KIrS2 (P63/mmc)

This crystal was derived from CsIrS2 (P63/mmc; itself a constructed crystal) by replacing Cs by K.

Method
We optimised the atoms and lattice with plane-wave r2SCAN in our DFT code, keeping the symmetry. For comparison we relaxed it with the hybrid HSE06 (our DFT code) and PBEsol (our DFT code).

Computing times, on virtual CPUs of a shared AMD EPYC server
Method | k-points | One run
r2SCAN (our DFT code) | 11×11×3 | 37 s on 1 CPU
PBEsol (our DFT code) | 11×11×3 | 18 s on 1 CPU
SCAN (VASP) | 11×11×3 | not given
HSE06 (our DFT code) | 10×10×3 | 38 s on 6 CPUs
RPA@r2SCAN (VASP) | n/a | not given
One run is the wall time to compute the 8-atom cell from scratch, at fixed geometry with those k-points, plus any analysis of its bands, orbitals and charges, which differs between methods. The RPA's time for a cell covers about twenty starts of its program, on the primitive cell and several k-meshes, which count as one run.

Spin-orbit coupling is left out of the properties listed below, though the crystal holds Ir. The formation energy's elemental references include the S8 molecule.

Structure
data_KIrS2
_symmetry_space_group_name_H-M 'P63/mmc'
_symmetry_Int_Tables_number 194
_cell_length_a 3.703
_cell_length_b 3.703
_cell_length_c 13.479
_cell_angle_alpha 90
_cell_angle_beta 90
_cell_angle_gamma 120
loop_
_atom_site_label
_atom_site_fract_x
_atom_site_fract_y
_atom_site_fract_z
S1 0.6667 0.3333 0.0832
K1 0.3333 0.6667 0.25
Ir1 0 0 0

K has 6 S at 3.10 Å; Ir has 6 S at 2.41 Å.

Properties
Property | r2SCAN | HSE06 | PBEsol
Band gap (eV) | 1.45 | 2.26 | 1.07
Formation energy (eV/atom) | −0.889 | −0.881 | −0.777
Volume per atom (Å³) | 20.01 | 19.93 | 19.51
Bulk modulus (GPa) | 77 | 77 | 76
Harmonic-mean electron mass (m_e) | 0.426 | 0.396 | 0.399
Harmonic-mean hole mass (m_e) | 0.96 | 0.94 | 0.92

In r2SCAN the gap is indirect; the valence edge is mainly Ir d and S p; the conduction edge is mainly Ir d and S p.

Stability
At 0 K, PBEsol finds no imaginary vibration at the zone centre. The RPA's numerical error is about 5 meV per atom in a crystal with a clear gap and 15 in one without, or at times three times that, so it doesn't resolve smaller differences. In RPA@r2SCAN (VASP), at the r2SCAN geometry, this crystal's formation energy from the elements is −0.904 eV/atom.